Relaxed structures from a DFT study of Zr on Ga's site at the coherent twin boundary on (111) in GaSb (F-43m)

They can include metastable forms and reference structures, such as a clean host or a free molecule. Learned potentials proposed many of the starting structures, and made any amorphous part.

A guest at one site (Ga119Sb120Zr, charge +1), relaxed in r2SCAN:
240
Lattice="13.009 -7.5107 0 0 15.0215 0 0 0 35.4334" pbc="T T T"
Sb 6.505 -3.755 2.631
Sb 10.841 -3.755 2.632
Sb 0 0 2.633
Sb 4.337 0 2.632
Sb 8.673 0 2.627
Sb 2.169 3.755 2.632
Sb 6.505 3.756 2.631
Sb 10.841 3.755 2.632
Sb 0 7.511 2.631
Sb 4.337 7.511 2.627
Sb 8.673 7.511 2.632
Sb 2.168 11.266 2.632
Ga 8.673 -5.007 3.511
Ga 2.169 -1.252 3.511
Ga 6.507 -1.251 3.507
Ga 10.84 -1.251 3.507
Ga 0.001 2.504 3.511
Ga 4.338 2.504 3.51
Ga 8.674 2.502 3.507
Ga 2.17 6.26 3.507
Ga 6.504 6.26 3.507
Ga 10.841 6.259 3.511
Ga 0.001 10.014 3.51
Ga 4.337 10.013 3.507
Sb 8.671 -5.006 6.166
Sb 2.17 -1.253 6.166
Sb 6.508 -1.25 6.162
Sb 10.837 -1.249 6.162
Sb 0 2.505 6.166
Sb 4.338 2.504 6.166
Sb 8.672 2.499 6.162
Sb 2.172 6.262 6.162
Sb 6.5 6.261 6.162
Sb 10.839 6.258 6.166
Sb 0 10.013 6.166
Sb 4.337 10.01 6.162
Ga 10.84 -6.258 7.046
Ga 4.343 -2.507 7.035
Ga 2.171 1.253 7.047
Ga 0 5.015 7.035
Ga 8.667 5.004 7.035
Ga 0.001 12.516 7.047
Ga 8.674 -2.503 7.051
Ga 6.505 1.251 7.051
Ga 10.841 1.253 7.051
Ga 4.336 5.007 7.051
Ga 2.169 8.763 7.051
Ga 6.506 8.762 7.051
Sb 10.831 -6.254 9.724
Sb 4.357 -2.516 9.708
Sb 8.672 -2.502 9.727
Sb 2.177 1.257 9.724
Sb 6.505 1.252 9.727
Sb 10.839 1.25 9.727
Sb -0.001 5.031 9.708
Sb 4.336 5.008 9.727
Sb 8.652 4.995 9.708
Sb 2.168 8.761 9.727
Sb 6.503 8.762 9.727
Sb -0.001 12.507 9.724
Ga 8.663 -5.003 10.617
Ga 10.835 -1.251 10.617
Ga 6.507 -1.249 10.617
Ga -0.001 2.525 10.559
Ga 4.343 2.508 10.617
Ga 8.673 2.498 10.617
Ga 10.821 6.248 10.559
Ga 2.172 6.259 10.617
Ga 6.5 6.262 10.617
Ga -0.001 10.004 10.617
Ga 4.334 10.009 10.617
Ga 2.186 13.758 10.558
Sb 2.292 -1.324 13.227
Sb 0 2.648 13.227
Sb 10.715 6.186 13.228
Sb 8.664 -5.002 13.271
Sb 6.528 -1.26 13.272
Sb 10.834 -1.227 13.272
Sb 4.345 2.508 13.271
Sb 8.653 2.487 13.272
Sb 2.172 6.283 13.272
Sb 6.481 6.251 13.272
Sb 0 10.005 13.271
Sb 4.354 9.997 13.272
Ga 6.501 -3.755 14.176
Ga 10.794 -3.71 14.182
Zr -0.001 0 14.161
Ga 4.398 0.017 14.182
Ga 8.672 0 14.179
Ga 10.824 3.691 14.183
Ga 2.214 3.8 14.182
Ga 6.507 3.757 14.176
Ga -0.001 7.507 14.176
Ga 4.336 7.511 14.179
Ga 8.61 7.528 14.182
Ga 2.184 11.203 14.182
Sb 6.505 -3.757 16.827
Sb 10.839 -3.745 16.833
Sb 4.345 -0.004 16.833
Sb 8.672 -0.001 16.83
Sb 10.831 3.748 16.833
Sb 2.169 3.765 16.833
Sb 6.502 3.754 16.827
Sb -0.001 7.513 16.827
Sb 4.335 7.51 16.83
Sb 8.662 7.507 16.833
Sb 2.176 11.259 16.833
Sb 13.008 7.509 16.969
Ga 4.342 -2.508 17.721
Ga 8.666 -2.501 17.722
Ga 10.839 1.244 17.722
Ga 6.509 1.254 17.722
Ga -0.001 5.014 17.721
Ga 4.341 5.01 17.722
Ga 8.665 5.003 17.722
Ga 2.167 8.755 17.722
Ga 6.497 8.764 17.722
Ga 10.793 -6.232 17.755
Ga 2.212 1.278 17.755
Ga -0.001 12.463 17.756
Sb 10.829 -6.253 20.398
Sb 4.338 -2.505 20.371
Sb 8.67 -2.502 20.372
Sb 10.839 1.249 20.372
Sb 2.179 1.258 20.397
Sb 6.507 1.252 20.372
Sb -0.001 5.01 20.371
Sb 4.338 5.009 20.372
Sb 8.67 5.005 20.371
Sb 2.169 8.76 20.372
Sb 6.501 8.763 20.372
Sb 0 12.505 20.398
Ga 8.657 -5 21.267
Ga 2.173 -1.255 21.259
Ga 6.503 -1.251 21.258
Ga 10.839 -1.254 21.258
Ga -0.001 2.509 21.259
Ga 4.349 2.511 21.267
Ga 8.673 2.502 21.258
Ga 2.168 6.257 21.258
Ga 6.504 6.26 21.258
Ga 10.834 6.255 21.258
Ga -0.001 9.997 21.268
Ga 4.334 10.013 21.258
Sb 8.669 -5.005 23.913
Sb 2.169 -1.253 23.907
Sb 6.504 -1.252 23.906
Sb 10.84 -1.252 23.906
Sb 0 2.504 23.907
Sb 4.34 2.505 23.913
Sb 8.673 2.503 23.906
Sb 2.168 6.259 23.906
Sb 6.504 6.259 23.906
Sb 10.84 6.258 23.907
Sb 0 10.01 23.913
Sb 4.336 10.014 23.906
Ga 6.5 -3.754 24.797
Ga 10.839 -3.755 24.794
Ga -0.001 -0.001 24.792
Ga 4.337 -0.001 24.794
Ga 8.672 -0.001 24.794
Ga 2.168 3.756 24.794
Ga 6.507 3.757 24.797
Ga 10.839 3.754 24.794
Ga -0.001 7.506 24.797
Ga 4.335 7.51 24.794
Ga 8.671 7.51 24.794
Ga 2.168 11.264 24.794
Sb 6.504 -3.755 27.464
Sb 10.842 -3.755 27.462
Sb 0.001 0 27.461
Sb 4.337 0 27.462
Sb 8.673 0 27.462
Sb 2.169 3.756 27.462
Sb 6.506 3.756 27.464
Sb 10.841 3.756 27.462
Sb 0.001 7.51 27.464
Sb 4.337 7.511 27.462
Sb 8.673 7.511 27.462
Sb 2.169 11.266 27.462
Ga 8.674 -5.007 28.347
Ga 2.169 -1.251 28.347
Ga 6.506 -1.251 28.348
Ga 10.842 -1.252 28.348
Ga 0.001 2.504 28.347
Ga 4.338 2.504 28.347
Ga 8.674 2.504 28.348
Ga 2.17 6.259 28.348
Ga 6.506 6.26 28.348
Ga 10.842 6.26 28.347
Ga 0.001 10.015 28.347
Ga 4.337 10.014 28.348
Sb 8.673 -5.008 30.996
Sb 2.168 -1.252 30.997
Sb 6.504 -1.252 30.997
Sb 10.841 -1.252 30.997
Sb 0 2.503 30.997
Sb 4.336 2.503 30.996
Sb 8.673 2.503 30.997
Sb 2.168 6.259 30.997
Sb 6.505 6.259 30.997
Sb 10.841 6.259 30.997
Sb 0 10.014 30.996
Sb 4.336 10.014 30.997
Ga 10.842 -6.259 31.877
Ga 4.337 -2.503 31.877
Ga 8.673 -2.504 31.876
Ga 2.169 1.252 31.877
Ga 6.505 1.252 31.876
Ga 10.842 1.252 31.876
Ga 0.001 5.007 31.877
Ga 4.337 5.007 31.876
Ga 8.673 5.007 31.877
Ga 2.168 8.763 31.876
Ga 6.505 8.763 31.876
Ga 0.001 12.518 31.877
Sb 10.841 -6.259 34.53
Sb 4.336 -2.504 34.53
Sb 8.673 -2.504 34.53
Sb 2.168 1.252 34.53
Sb 6.504 1.252 34.529
Sb 10.842 1.252 34.53
Sb 0 5.007 34.53
Sb 4.336 5.006 34.53
Sb 8.673 5.007 34.53
Sb 2.168 8.763 34.53
Sb 6.505 8.763 34.53
Sb 0 12.518 34.53
Ga 6.505 -3.755 35.41
Ga 10.842 -3.755 35.41
Ga 0.001 0 35.411
Ga 4.337 0 35.41
Ga 8.673 0 35.406
Ga 2.169 3.755 35.41
Ga 6.505 3.756 35.41
Ga 10.842 3.756 35.41
Ga 0.001 7.511 35.41
Ga 4.337 7.511 35.406
Ga 8.674 7.511 35.41
Ga 2.169 11.267 35.41

A guest at one site (Ga119Sb120Zr, charge +1), relaxed in r2SCAN:
240
Lattice="13.009 -7.5107 0 0 15.0215 0 0 0 35.4334" pbc="T T T"
Ga 6.508 -3.757 -0.002
Ga 10.825 -3.694 0.004
Ga 4.399 -0.018 0.005
Ga 8.674 0 0.002
Ga 10.796 3.711 0.004
Ga 2.185 3.816 0.005
Ga 6.502 3.753 -0.001
Ga 0.001 7.513 -0.002
Ga 4.337 7.51 0.002
Ga 8.612 7.493 0.004
Ga 2.215 11.22 0.004
Sb 6.504 -3.754 2.649
Sb 6.507 3.756 2.65
Sb 0.002 7.509 2.649
Sb 10.833 -3.749 2.655
Sb 4.348 0.004 2.656
Sb 8.675 0 2.652
Sb 10.841 3.745 2.655
Sb 2.178 3.762 2.656
Sb 4.338 7.511 2.652
Sb 8.665 7.515 2.655
Sb 2.17 11.255 2.655
Sb 0.003 0 2.796
Ga 8.668 -5.003 3.544
Ga 6.513 -1.254 3.543
Ga 10.843 -1.245 3.543
Ga 4.345 2.508 3.544
Ga 8.669 2.501 3.543
Ga 2.171 6.266 3.543
Ga 6.501 6.256 3.543
Ga 0.002 10.007 3.544
Ga 4.344 10.011 3.543
Ga 2.217 -1.279 3.579
Ga 0.002 2.559 3.579
Ga 10.797 6.233 3.578
Sb 8.671 -5.006 6.191
Sb 2.181 -1.258 6.218
Sb 6.508 -1.253 6.192
Sb 10.841 -1.249 6.192
Sb 0.001 2.517 6.218
Sb 4.34 2.505 6.192
Sb 8.672 2.502 6.192
Sb 2.17 6.262 6.192
Sb 6.503 6.258 6.192
Sb 10.83 6.252 6.218
Sb 0.001 10.011 6.191
Sb 4.339 10.012 6.192
Ga 10.837 -6.255 7.084
Ga 4.352 -2.512 7.093
Ga 8.676 -2.502 7.083
Ga 2.175 1.255 7.084
Ga 6.506 1.25 7.083
Ga 10.841 1.253 7.083
Ga 0.002 5.024 7.093
Ga 4.336 5.008 7.083
Ga 8.66 4.999 7.093
Ga 2.171 8.764 7.083
Ga 6.506 8.761 7.083
Ga 0.002 12.512 7.084
Sb 8.674 -2.504 9.75
Sb 6.504 1.251 9.75
Sb 10.84 1.252 9.75
Sb 4.335 5.007 9.75
Sb 2.169 8.763 9.75
Sb 6.505 8.762 9.75
Sb 10.84 -6.259 9.751
Sb 4.34 -2.506 9.757
Sb 2.169 1.252 9.751
Sb 0 5.011 9.757
Sb 8.669 5.005 9.757
Sb 0 12.517 9.751
Ga 8.671 -5.007 10.637
Ga 2.168 -1.253 10.637
Ga 6.506 -1.252 10.639
Ga 10.838 -1.25 10.639
Ga -0.001 2.504 10.637
Ga 4.337 2.504 10.637
Ga 8.671 2.501 10.639
Ga 2.169 6.261 10.639
Ga 6.501 6.259 10.639
Ga 10.839 6.258 10.637
Ga -0.001 10.013 10.637
Ga 4.337 10.011 10.639
Sb 8.673 -5.007 13.285
Sb 2.169 -1.251 13.285
Sb 6.506 -1.251 13.287
Sb 10.84 -1.251 13.287
Sb 0 2.504 13.285
Sb 4.337 2.504 13.285
Sb 8.673 2.503 13.287
Sb 2.169 6.26 13.287
Sb 6.504 6.26 13.287
Sb 10.841 6.259 13.285
Sb 0 10.015 13.285
Sb 4.337 10.014 13.287
Ga 6.504 -3.755 14.166
Ga 10.84 -3.755 14.166
Ga 0 0 14.166
Ga 4.336 0 14.166
Ga 8.672 0 14.169
Ga 2.168 3.755 14.166
Ga 6.504 3.755 14.166
Ga 10.841 3.755 14.166
Ga 0 7.511 14.166
Ga 4.336 7.511 14.169
Ga 8.672 7.511 14.166
Ga 2.168 11.266 14.166
Sb 6.504 -3.755 16.818
Sb 10.841 -3.755 16.818
Sb 0 0 16.818
Sb 4.336 0 16.818
Sb 8.672 0 16.82
Sb 2.168 3.756 16.818
Sb 6.505 3.756 16.818
Sb 10.841 3.756 16.818
Sb 0 7.511 16.819
Sb 4.336 7.511 16.82
Sb 8.673 7.511 16.818
Sb 2.168 11.267 16.818
Ga 10.84 -6.259 17.699
Ga 4.335 -2.503 17.699
Ga 8.672 -2.504 17.699
Ga 2.167 1.252 17.699
Ga 6.503 1.252 17.699
Ga 10.841 1.252 17.699
Ga -0.001 5.007 17.699
Ga 4.336 5.007 17.699
Ga 8.672 5.007 17.699
Ga 2.167 8.763 17.699
Ga 6.504 8.763 17.699
Ga -0.001 12.518 17.699
Sb 10.84 -6.259 20.353
Sb 4.336 -2.503 20.353
Sb 8.672 -2.504 20.352
Sb 2.168 1.252 20.353
Sb 6.504 1.252 20.352
Sb 10.841 1.252 20.352
Sb -0.001 5.007 20.353
Sb 4.336 5.007 20.352
Sb 8.672 5.007 20.353
Sb 2.167 8.763 20.352
Sb 6.504 8.763 20.352
Sb 0 12.518 20.353
Ga 8.672 -5.007 21.232
Ga 2.167 -1.252 21.232
Ga 6.503 -1.251 21.231
Ga 10.839 -1.252 21.231
Ga -0.001 2.503 21.232
Ga 4.335 2.503 21.232
Ga 8.672 2.503 21.231
Ga 2.168 6.259 21.231
Ga 6.503 6.259 21.231
Ga 10.84 6.259 21.232
Ga -0.001 10.014 21.232
Ga 4.335 10.014 21.231
Sb 8.671 -5.007 23.886
Sb 2.168 -1.252 23.885
Sb 6.504 -1.251 23.884
Sb 10.839 -1.252 23.884
Sb 0 2.503 23.886
Sb 4.337 2.504 23.886
Sb 8.673 2.503 23.884
Sb 2.169 6.259 23.884
Sb 6.504 6.26 23.884
Sb 10.84 6.259 23.886
Sb 0 10.013 23.886
Sb 4.335 10.014 23.884
Ga 6.501 -3.754 24.765
Ga 10.84 -3.756 24.768
Ga -0.001 0 24.769
Ga 4.335 0 24.767
Ga 8.672 0 24.769
Ga 2.167 3.755 24.767
Ga 6.506 3.756 24.765
Ga 10.84 3.755 24.767
Ga -0.001 7.508 24.765
Ga 4.335 7.51 24.769
Ga 8.671 7.51 24.768
Ga 2.167 11.266 24.767
Sb 6.499 -3.752 27.438
Sb 10.84 -3.754 27.442
Sb 0 0 27.445
Sb 4.339 0 27.442
Sb 8.673 0 27.444
Sb 2.17 3.757 27.442
Sb 6.511 3.759 27.438
Sb 10.84 3.754 27.442
Sb 0 7.504 27.438
Sb 4.336 7.511 27.444
Sb 8.671 7.511 27.442
Sb 2.169 11.265 27.442
Ga 8.667 -5.003 28.312
Ga 2.171 -1.252 28.322
Ga 6.506 -1.25 28.328
Ga 10.841 -1.251 28.328
Ga 0.001 2.506 28.322
Ga 4.343 2.508 28.312
Ga 8.674 2.503 28.328
Ga 2.17 6.26 28.328
Ga 6.505 6.26 28.328
Ga 10.84 6.258 28.322
Ga 0.001 10.008 28.312
Ga 4.337 10.014 28.328
Sb 8.651 -4.995 30.964
Sb 2.177 -1.258 30.979
Sb 6.505 -1.252 30.984
Sb 10.84 -1.252 30.984
Sb -0.001 2.514 30.979
Sb 4.356 2.515 30.964
Sb 8.672 2.502 30.984
Sb 2.168 6.259 30.984
Sb 6.503 6.259 30.984
Sb 10.831 6.253 30.978
Sb 0 9.99 30.964
Sb 4.336 10.013 30.984
Ga 10.822 -6.248 31.808
Ga 2.186 1.262 31.808
Ga 0 12.497 31.808
Ga 4.344 -2.508 31.868
Ga 8.674 -2.499 31.869
Ga 6.508 1.248 31.869
Ga 10.837 1.25 31.869
Ga 0 5.016 31.869
Ga 4.336 5.012 31.869
Ga 8.665 5.003 31.868
Ga 2.173 8.761 31.869
Ga 6.501 8.759 31.869
Sb 10.718 -6.188 34.48
Sb 4.345 -2.509 34.526
Sb 8.655 -2.487 34.527
Sb 10.837 1.228 34.527
Sb 2.292 1.322 34.482
Sb 6.528 1.259 34.527
Sb 0.001 5.016 34.526
Sb 4.355 5.023 34.527
Sb 8.665 5.002 34.526
Sb 2.174 8.738 34.527
Sb 6.482 8.77 34.527
Sb 0.001 12.376 34.481
Zr 0 0 35.423
